Relaxed structures: NaLiSiH6

One point defect at a time was put into NaLiSiH6: H vacancy; Si-on-Na antisite; O interstitial. The perfect cell has 36 atoms. Its lattice was held, and the atoms relaxed.

NaLiSiH6 (F-43m), relaxed in r2SCAN (VASP):
{"group": "F-43m", "cell": {"a": 6.976}, "sites": [["H", "24f", 0, 0, 0.2279], ["Li", "4b", 0, 0, 0.5], ["Na", "4c", 0.25, 0.25, 0.25], ["Si", "4a", 0, 0, 0]]}

A neutral H vacancy in NaLiSiH6 (F-43m), 36-atom cell, spin-polarized, relaxed in r2SCAN (VASP):
{"group": "Cmm2", "cell": {"a": 9.865, "b": 9.865, "c": 6.976}, "sites": [["H", "2a", 0, 0, 0.2306], ["H", "2a", 0, 0, 0.7735], ["H", "2b", 0, 0.5, 0.2133], ["H", "4c", 0.25, 0.25, 0.2748], ["H", "4c", 0.25, 0.25, 0.7288], ["H", "8f", 0.1138, 0.1138, 0.0023], ["H", "8f", 0.1161, 0.3852, 0.9879], ["H", "8f", 0.135, 0.3645, 0.503], ["H", "8f", 0.1364, 0.1358, 0.5019], ["Li", "2a", 0, 0, 0.5001], ["Li", "2b", 0, 0.5, 0.5172], ["Li", "4c", 0.25, 0.25, 0.0002], ["Na", "4d", 0.2497, 0, 0.25], ["Na", "4e", 0, 0.2442, 0.7535], ["Si", "2a", 0, 0, 0.0026], ["Si", "2b", 0, 0.5, 0.9906], ["Si", "4c", 0.25, 0.25, 0.5023]]}

A neutral H vacancy in NaLiSiH6 (F-43m), 36-atom cell, spin-polarized, relaxed in PBE (VASP):
{"group": "Cmm2", "cell": {"a": 9.98, "b": 9.98, "c": 7.057}, "sites": [["H", "2a", 0, 0, 0.2264], ["H", "2a", 0, 0, 0.7692], ["H", "2b", 0, 0.5, 0.7876], ["H", "4c", 0.25, 0.25, 0.2711], ["H", "4c", 0.25, 0.25, 0.7241], ["H", "8f", 0.1136, 0.1137, 0.9976], ["H", "8f", 0.1144, 0.3839, 0.0134], ["H", "8f", 0.1352, 0.3648, 0.4962], ["H", "8f", 0.1363, 0.1363, 0.4976], ["Li", "2a", 0, 0, 0.4983], ["Li", "2b", 0, 0.5, 0.492], ["Li", "4c", 0.25, 0.25, 0.9986], ["Na", "4d", 0.2438, 0, 0.2477], ["Na", "4e", 0, 0.2465, 0.7487], ["Si", "2a", 0, 0, 0.9976], ["Si", "2b", 0, 0.5, 0.0078], ["Si", "4c", 0.25, 0.25, 0.4971]]}

A neutral O interstitial in NaLiSiH6 (F-43m), 36-atom cell, relaxed in r2SCAN (VASP):
37
Lattice="4.0275 -2.8479 -4.9327 -4.0275 -5.6958 0 -4.0275 2.8479 -4.9327" pbc="T T T"
H -4.813 -5.108 -8.6
H -0.922 -3.555 -8.491
Na -1.048 -1.428 -7.468
Li -2.042 -7.063 -7.416
H -0.932 -5.513 -7.387
Si -0.003 -4.223 -7.376
H 0.919 -2.926 -7.362
H -3.01 -0.199 -7.238
H -3.358 -6.11 -6.347
H 0.91 -4.881 -6.265
H -3.246 -2.207 -6.288
H -0.91 -3.572 -6.242
H -1.046 -7.762 -5.901
H -4.999 -4.676 -5.93
H -1.182 -1.069 -5.213
Si -4.123 -5.614 -5.041
Si -0.003 -8.498 -4.925
H 0.913 -7.193 -4.913
Na -1.036 -5.652 -4.904
Li 1.995 -5.647 -4.936
H -3.053 -4.456 -4.857
H 3.09 -4.102 -4.948
Li -2.045 -2.792 -4.948
Na -5.055 -2.721 -4.893
H 0.941 -1.891 -4.488
H -7.039 -3.548 -3.965
O 0.91 -1.03 -4.042
H -0.848 0.596 -3.741
H 0.891 -4.88 -3.602
H -0.81 -3.407 -3.579
H -3.122 -2.015 -3.58
H -1.046 -5.411 -2.589
Li -2.059 -7.032 -2.49
Si -0.014 -4.23 -2.452
Na -0.994 -1.366 -2.463
H -0.925 -3.571 -1.321
H -3.242 -6.187 -1.244

A neutral O interstitial in NaLiSiH6 (F-43m), 36-atom cell, relaxed in PBE (VASP):
37
Lattice="4.0742 -2.8809 -4.9899 -4.0742 -5.7618 0 -4.0742 2.8809 -4.9899" pbc="T T T"
H -4.877 -5.166 -8.712
H -0.933 -3.608 -8.596
Na -1.061 -1.441 -7.555
Li -2.063 -7.137 -7.511
H -0.937 -5.58 -7.471
Si -0.005 -4.273 -7.465
H 0.924 -2.962 -7.457
H -3.053 -0.199 -7.335
H -3.391 -6.19 -6.409
H -3.279 -2.214 -6.351
H 0.917 -4.93 -6.338
H -0.926 -3.616 -6.324
H -1.048 -7.87 -5.983
H -5.06 -4.748 -6.014
H -1.185 -1.089 -5.265
Si -4.173 -5.679 -5.103
Si -0.002 -8.598 -4.98
H 0.917 -7.275 -4.973
Na -1.045 -5.713 -4.959
Li 2.014 -5.713 -5
H 3.14 -4.158 -5
Na -5.118 -2.756 -4.959
Li -2.08 -2.822 -5.005
H -3.1 -4.505 -4.929
H 0.954 -1.89 -4.524
O 0.923 -1.024 -4.073
H -7.123 -3.573 -3.997
H -0.868 0.606 -3.801
H 0.905 -4.948 -3.631
H -0.826 -3.469 -3.624
H -3.157 -2.043 -3.617
H -1.042 -5.481 -2.6
Li -2.083 -7.091 -2.506
Si -0.012 -4.28 -2.479
Na -1.007 -1.378 -2.487
H -0.937 -3.609 -1.343
H -3.266 -6.267 -1.238
